Relaxed surfaces of AgZrIn2Th4 (I4/mcm)

Miller indices refer to the conventional cell with roughly a = 12.4 Å, c = 5.8 Å. A slab's termination, or an adsorbate's site, needn't be the most stable one. Unless it was free, the lattice is the bulk crystal's, which may come from another functional.

A (110) slab (8 Ag, 16 In, 32 Th and 8 Zr atoms), relaxed in r2SCAN:
64
Lattice="5.7871 0 0 0 17.4743 0 0 0 33.0943" pbc="T T F"
Ag 1.447 0 8.065
Ag 4.34 0 8.065
Th 2.894 2.844 9.137
Th 0 14.63 9.137
In 0 4.473 9.23
In 2.894 13.001 9.23
Th 2.894 6.159 9.267
Th 0 11.315 9.267
Th 0 1.334 10.481
Th 0 7.585 10.478
Th 2.894 9.889 10.478
Th 2.894 16.141 10.481
Zr 1.461 4.389 12.048
Zr 4.327 4.389 12.048
Zr 1.433 13.085 12.048
Zr 4.354 13.085 12.048
In 2.894 1.659 12.143
In 0 15.815 12.143
In 2.894 7.087 12.288
In 0 10.387 12.288
Th 0 1.239 13.883
Th 2.894 16.235 13.883
Th 0 7.503 13.962
Th 2.894 9.972 13.962
In 0 4.375 14.815
In 2.894 13.099 14.815
Th 2.894 2.668 15.282
Th 0 14.807 15.282
Th 2.894 6.055 15.376
Th 0 11.42 15.376
Ag 1.447 0 16.516
Ag 4.34 0 16.516
Ag 1.447 8.737 16.578
Ag 4.34 8.737 16.578
Th 0 2.683 17.718
Th 2.894 14.792 17.718
Th 0 6.069 17.813
Th 2.894 11.405 17.813
In 2.894 4.362 18.279
In 0 13.112 18.279
Th 2.894 1.234 19.132
Th 0 16.24 19.132
Th 2.894 7.498 19.211
Th 0 9.977 19.211
In 0 1.65 20.807
In 2.894 15.824 20.807
Zr 1.433 4.348 21.047
Zr 4.354 4.348 21.047
In 0 7.078 20.952
In 2.894 10.396 20.952
Zr 1.461 13.127 21.047
Zr 4.327 13.127 21.047
Th 2.894 1.152 22.616
Th 2.894 7.404 22.614
Th 0 10.071 22.614
Th 0 16.322 22.616
Th 0 2.578 23.827
Th 2.894 14.896 23.827
In 2.894 4.264 23.865
In 0 13.21 23.865
Th 0 5.893 23.957
Th 2.894 11.582 23.957
Ag 1.447 8.737 25.029
Ag 4.34 8.737 25.029

A (110) slab (4 Ag, 8 In, 16 Th and 4 Zr atoms), relaxed in r2SCAN with the first 16 atoms held:
32
Lattice="5.7871 0 0 2.8935 8.7372 0 0 0 31.8579" pbc="T T F"
In 2.894 1.666 12.179
Zr 1.447 4.369 12.179
Zr 4.34 4.369 12.179
In 2.894 7.072 12.179
Th 5.787 1.236 13.877
Th 5.787 7.501 13.877
In 5.787 4.369 14.882
Th 2.894 2.67 15.311
Th 2.894 6.067 15.311
Ag 1.447 0 16.547
Ag 4.34 0 16.547
Th 5.787 2.67 17.784
Th 5.787 6.067 17.784
In 2.894 4.369 18.213
Th 2.894 1.236 19.217
Th 2.894 7.501 19.217
Ag 1.447 0 8.093
Ag 4.34 0 8.093
Th 2.894 2.789 9.162
Th 2.894 5.948 9.162
In 5.787 4.369 9.318
Th 5.787 1.276 10.538
Th 5.787 7.461 10.538
In 5.787 1.661 20.883
In 5.787 7.076 20.883
Zr 4.353 4.369 21.029
Zr 7.221 4.369 21.029
Th 2.894 1.194 22.644
Th 2.894 7.543 22.644
In 2.894 4.369 23.848
Th 5.787 2.705 23.859
Th 5.787 6.032 23.859

A (100) slab (4 Ag, 8 In, 16 Th and 4 Zr atoms), relaxed in r2SCAN:
32
Lattice="5.7871 0 0 0 12.3562 0 0 0 28.6297" pbc="T T F"
Th 2.894 0.965 8.194
Th 0 11.391 8.194
In 0 2.116 9.216
In 2.894 10.24 9.216
Th 2.894 3.391 10.31
Th 0 8.966 10.31
Zr 1.447 0 11.144
Zr 4.34 0 11.144
Ag 1.447 6.178 11.239
Ag 4.34 6.178 11.239
Th 0 3.454 12.252
Th 2.894 8.902 12.252
In 2.894 1.894 13.133
In 0 10.463 13.133
Th 2.894 5.193 13.963
Th 0 7.163 13.963
Th 0 0.985 14.667
Th 2.894 11.371 14.667
In 0 4.285 15.496
In 2.894 8.072 15.496
Th 2.894 2.724 16.378
Th 0 9.632 16.378
Ag 1.447 0 17.391
Ag 4.34 0 17.391
Zr 1.447 6.178 17.486
Zr 4.34 6.178 17.486
Th 0 2.788 18.32
Th 2.894 9.569 18.32
In 2.894 4.062 19.413
In 0 8.294 19.413
Th 0 5.213 20.436
Th 2.894 7.143 20.436

A (101) slab (4 Ag, 8 In, 16 Th and 4 Zr atoms), relaxed in r2SCAN:
32
Lattice="9.2038 0 0 0.9097 9.1588 0 0 0 25.2415" pbc="T T F"
Th 1.624 5.104 8.103
In 6.882 0.399 8.227
Ag 2.228 2.081 8.696
Th 5.363 3.271 8.713
Zr 7.566 6.537 8.762
Th 1.614 8.193 8.803
In 4.389 6.367 9.12
Th 8.413 3.079 9.585
Th 4.323 0.117 10.322
In 9.478 5.917 10.923
Th 2.946 3.922 11.171
Ag 1.329 1.19 11.269
Zr 6.465 5.776 11.311
Th 8.496 9.003 11.405
In 5.967 2.767 11.853
Th 3.007 7.397 12.072
Th 8.926 3.409 13.169
In 5.966 8.039 13.388
Th 3.437 1.804 13.837
Zr 5.468 5.031 13.93
Ag 0.49 0.457 13.973
Th 8.987 6.884 14.07
In 2.455 4.89 14.319
Th 6.7 1.53 14.919
Th 3.52 7.727 15.656
In 7.544 4.439 16.121
Th 1.115 2.614 16.439
Zr 4.367 4.269 16.479
Th 6.57 7.536 16.528
Ag 9.705 8.725 16.545
In 4.141 1.248 17.015
Th 1.105 5.703 17.138

A (001) slab (8 Ag, 16 In, 32 Th and 8 Zr atoms), relaxed in r2SCAN:
64
Lattice="12.3562 0 0 0 12.3562 0 0 0 27.1941" pbc="T T F"
Ag 0 0 7.912
Zr 0 6.178 8.077
In 4.234 1.927 9.229
In 10.413 4.235 9.243
In 1.943 8.121 9.243
In 8.122 10.429 9.229
Th 9.643 1.049 9.349
Th 1.034 2.87 9.297
Th 11.322 9.486 9.297
Th 2.713 11.307 9.349
Th 7.253 3.393 9.405
Th 3.271 5.109 9.383
Th 9.085 7.247 9.383
Th 5.103 8.964 9.405
Ag 6.178 6.178 10.452
Zr 6.178 0 10.557
Ag 0 0 10.729
Zr 0 6.178 10.749
In 8.072 1.873 12.143
Th 5.2 3.419 12.094
Th 8.882 5.188 12.138
Th 3.474 7.168 12.138
Th 7.156 8.937 12.094
In 4.284 10.483 12.143
Th 2.768 1.001 12.159
Th 11.322 2.682 12.198
In 1.9 4.23 12.184
In 10.457 8.126 12.184
Th 1.034 9.674 12.198
Th 9.588 11.355 12.159
Ag 6.178 6.178 13.53
Zr 6.178 0 13.589
Zr 0 6.178 13.605
Ag 0 0 13.664
In 4.279 1.948 15.01
Th 7.213 3.496 14.996
Th 3.41 5.177 15.035
Th 8.946 7.18 15.035
Th 5.144 8.86 14.996
In 8.078 10.408 15.01
Th 9.652 0.99 15.056
Th 0.978 2.759 15.1
In 10.462 4.305 15.051
In 1.894 8.051 15.051
Th 11.378 9.598 15.1
Th 2.704 11.366 15.056
Zr 6.178 0 16.445
Ag 6.178 6.178 16.465
Zr 0 6.178 16.637
Ag 0 0 16.742
Th 2.907 1.069 17.811
Th 11.281 2.785 17.789
Th 8.891 5.129 17.845
Th 3.465 7.227 17.845
Th 1.075 9.571 17.789
Th 9.449 11.287 17.811
Th 5.144 3.308 17.897
Th 7.212 9.048 17.897
In 8.121 1.943 17.951
In 1.944 4.251 17.965
In 10.412 8.105 17.965
In 4.235 10.413 17.951
Zr 6.178 0 19.117
Ag 6.178 6.178 19.282

A (210) slab (8 Ag, 16 In, 32 Th and 8 Zr atoms), relaxed in r2SCAN:
64
Lattice="5.7871 0 0 0 27.6293 0 0 0 25.6184" pbc="T T F"
In 0 21.915 7.773
Th 2.894 11.757 8.108
Th 2.894 15.497 8.129
In 0 0.803 8.435
In 0 10.076 8.579
Th 2.894 2.523 8.728
Th 0 25.046 8.714
Ag 1.441 5.512 8.759
Ag 4.346 5.512 8.759
Th 0 13.356 8.824
Zr 1.405 19.439 8.862
Zr 4.382 19.439 8.862
Th 2.894 8.506 9.054
In 0 16.751 9.15
Th 2.894 23.025 9.12
Th 2.894 26.894 9.422
In 2.894 13.626 10.679
Th 0 3.384 10.781
Th 0 7.55 10.776
Th 2.894 17.043 11.07
Th 0 22 11.146
Zr 1.459 10.988 11.275
Zr 4.328 10.988 11.275
In 2.894 20.379 11.275
Th 2.894 5.01 11.527
Ag 1.459 24.853 11.551
Ag 4.328 24.853 11.551
Th 0 0.1 11.691
In 2.894 1.755 11.821
Th 0 14.695 11.854
Th 0 18.69 11.981
In 2.894 8.417 12.261
In 0 5.398 13.357
Th 2.894 22.754 13.638
In 0 12.06 13.797
Th 2.894 26.749 13.764
Th 2.894 13.715 13.928
Th 0 8.804 14.091
Ag 1.435 16.591 14.067
Ag 4.352 16.591 14.067
Zr 1.435 2.826 14.344
Zr 4.352 2.826 14.344
In 0 21.065 14.344
Th 2.894 19.444 14.472
Th 0 24.401 14.549
Th 2.894 6.265 14.842
Th 2.894 10.43 14.837
In 0 0.189 14.94
Th 0 14.55 16.196
Th 0 18.419 16.498
In 2.894 24.693 16.469
Th 0 5.309 16.565
Th 2.894 0.459 16.794
Zr 1.488 22.005 16.756
Zr 4.299 22.005 16.756
Ag 1.453 8.303 16.859
Ag 4.334 8.303 16.859
Th 0 11.291 16.89
Th 2.894 16.398 16.905
In 2.894 3.738 17.039
In 2.894 13.012 17.183
Th 0 2.057 17.51
Th 0 25.947 17.49
In 2.894 19.529 17.845

A (321) slab (8 Ag, 16 In, 32 Th and 8 Zr atoms), relaxed in r2SCAN:
64
Lattice="9.2038 0 0 4.6554 16.2777 0 0 0 26.0788" pbc="T T F"
In 4.062 5.108 7.751
Ag 7.839 8.089 8.012
In 2.494 0.524 8.105
Th 1.273 3.56 8.296
Th 9.889 10.597 8.308
Th 7.494 13.465 8.307
Zr 10.09 16.26 8.359
Th 10.84 7.053 8.69
Th 3.957 11.515 8.727
In 7.592 1.987 8.933
Th 7.074 5.253 9.132
Th 4.822 7.919 9.168
Ag 6.883 10.47 9.226
Th 4.509 15.13 9.154
Zr 4.536 2.421 9.423
In 10.678 13.584 9.374
Zr 3.643 4.679 10.812
In 11.6 9.59 10.8
Ag 6.023 12.785 10.889
Th 1.132 1.791 11.011
Th 8.63 8.291 11.042
Th 8.098 15.352 10.965
In 9.809 5.144 11.104
Th 6.698 0.001 11.502
Th 8.951 11.596 11.603
Th 7.044 3.461 11.992
In 5.814 6.575 11.954
Th 5.344 9.872 12.104
Th 12.321 12.585 12.171
Zr 2.76 6.985 12.275
Ag 5.122 15.119 12.315
In 4.099 2.077 12.435
In 9.76 14.201 13.644
Ag 8.737 1.158 13.764
Zr 11.099 9.293 13.803
Th 1.538 3.693 13.908
Th 8.515 6.406 13.975
In 8.045 9.702 14.125
Th 6.815 12.816 14.087
Th 4.908 4.682 14.475
Th 2.506 -0.001 14.576
Th 5.229 7.987 15.036
In 4.05 11.134 14.975
Th 5.761 0.926 15.114
Th 12.728 14.487 15.068
Ag 7.837 3.493 15.189
In 2.259 6.687 15.279
Zr 10.217 11.599 15.267
In 3.182 2.694 16.704
Zr 9.324 13.856 16.656
Th 9.35 1.148 16.925
Ag 6.977 5.808 16.853
Th 9.037 8.359 16.91
Th 6.785 11.025 16.947
In 6.267 14.291 17.146
Th 9.902 4.762 17.352
Th 3.019 9.225 17.389
Zr 3.769 0.017 17.719
Th 6.365 2.812 17.772
Th 3.971 5.68 17.771
Th 12.587 12.718 17.783
In 11.365 15.754 17.974
Ag 6.02 8.189 18.067
In 9.797 11.17 18.328

A (411) slab (8 Ag, 16 In, 32 Th and 8 Zr atoms), relaxed in r2SCAN:
64
Lattice="12.3163 0 0 2.1194 13.4787 0 0 0 25.2651" pbc="T T F"
Ag 9.214 7.772 8.101
In 13.449 10.821 8.073
Th 4.27 9.685 8.161
Zr 8.34 0.828 8.388
In 11.163 2.007 8.53
Th 6.287 6.332 8.503
In 3.423 2.331 8.586
Th 7.188 12.889 8.551
Th 0.998 4.497 8.728
Th 3.499 13.201 8.739
Th 9.326 4.705 8.777
Th 10.133 10.898 8.904
In 3.058 6.912 9.119
Ag 7.227 9.554 9.137
Zr 6.407 2.831 9.43
Th 12.275 7.922 9.393
Th 12.575 12.884 10.498
Ag 5.211 11.216 10.593
Zr 4.22 4.428 10.69
In 7.128 0.18 10.908
Th 2.263 9.75 11.079
Th 0.877 2.38 11.206
Th 9.13 7.76 11.187
In 7.145 5.138 11.291
In 11.421 5.316 11.335
Th 5.254 7.953 11.321
Th 3.915 0.754 11.44
Th 9.322 2.553 11.372
Zr 2.047 5.942 11.915
In 11.313 10.057 11.872
Ag 3.158 12.723 11.937
Th 8.009 10.874 12.1
Th 6.426 2.605 13.165
Ag 11.277 0.755 13.328
In 3.123 3.422 13.393
Zr 12.389 7.536 13.35
Th 10.521 12.725 13.825
Th 9.182 5.525 13.944
In 3.014 8.163 13.93
Th 5.113 10.926 13.893
In 7.291 8.341 13.974
Th 5.306 5.718 14.079
Th 13.559 11.098 14.059
Th 12.172 3.728 14.186
In 7.307 13.299 14.357
Zr 10.216 9.051 14.575
Ag 9.225 2.262 14.672
Th 1.861 0.595 14.767
Zr 8.028 10.647 15.835
Th 2.16 5.556 15.872
Ag 7.208 3.924 16.129
In 11.378 6.566 16.146
Th 4.303 2.58 16.361
Th 10.937 0.277 16.526
Th 5.11 8.774 16.488
Th 13.437 8.981 16.537
Th 7.248 0.59 16.714
In 11.013 11.148 16.679
In 3.272 11.472 16.735
Th 8.149 7.147 16.762
Zr 6.096 12.651 16.877
Th 10.165 3.793 17.104
In 0.987 2.657 17.192
Ag 5.221 5.707 17.164
